Crystal record: Fe6ScAlN (P4/mmm)

This crystal was modelled from Fe6Ga2N (P4/mmm; itself a constructed crystal) by replacing Ga by Sc, then making a 2 + 2 superlattice of Sc and Al (001) planes (on the ordered crystal's own axes).

The geometry is from PBEsol (VASP, 520 eV cutoff) under symmetry constraints. Single-point runs followed with the hybrid HSE06 (VASP). Values from the machine-learned potential MACE-MPA-0 follow a separate relaxation.

Computing times, on virtual CPUs of a shared Intel Xeon server
Method | k-points | One run
PBEsol (VASP) | 8×8×2 | not given
r2SCAN (GPAW) | 8×8×2 | 59 min on 8 CPUs
HLE17 (VASP) | 8×8×2 | not given
HSE06 (VASP) | 4×4×1 | not given
MACE-MPA-0 | n/a | under 1 s on 1 CPU
PBEsol+DMFT (w2dynamics) | 10×10×2 | not given
One run is the wall time to compute the 18-atom cell from scratch, at fixed geometry with those k-points, plus any analysis of its bands, orbitals and charges, which differs between methods. DMFT's k-points and times are for primitive cells, which can have fewer atoms, and one run covers its bands and all the iterations of its loop.

The spins were started parallel, and another order may lie lower.

{"space_group": "P4/mmm (No. 123)", "abc_angstrom": [3.746, 3.746, 14.306], "angles": [90, 90, 90], "sites": [["N", "2g", 0, 0, 0.2491], ["Fe", "2f", 0, 0.5, 0], ["Fe", "2e", 0, 0.5, 0.5], ["Fe", "4i", 0, 0.5, 0.2327], ["Fe", "2g", 0, 0, 0.1096], ["Fe", "2g", 0, 0, 0.3801], ["Al", "2h", 0.5, 0.5, 0.1179], ["Sc", "2h", 0.5, 0.5, 0.365]]}

Method | Formation energy (eV/atom) | Spin moment per atom (μB) | Volume per atom (Å³) | Bulk modulus (GPa)
PBEsol | −0.257 | 0.97 | 11.15 | n/a
HSE06 | n/a | 1.26 | n/a | n/a
MACE-MPA-0 | −0.177 | n/a | 11.58 | 157

It has no band gap in PBEsol, and the states at the Fermi level are mainly Fe d. r2SCAN-L in the program VASP has no result, as it failed a test of convergence. Dynamical mean-field theory (PBEsol+DMFT in w2dynamics; U = 7.2 eV and J = 0.82 eV on Fe d; a static U of 6 eV on N p) describes the paramagnet at 600 K. Such results depend on U and J, and some true Mott insulators stay metals. The paramagnet is a metal whose quasiparticles are damped, so its mass enhancement is rough. It has a mass enhancement of 3.2 and unscreened d moments of up to 1.9 μB.

At 0 K, MACE-MPA-0 finds no imaginary vibration in a supercell of 72 atoms.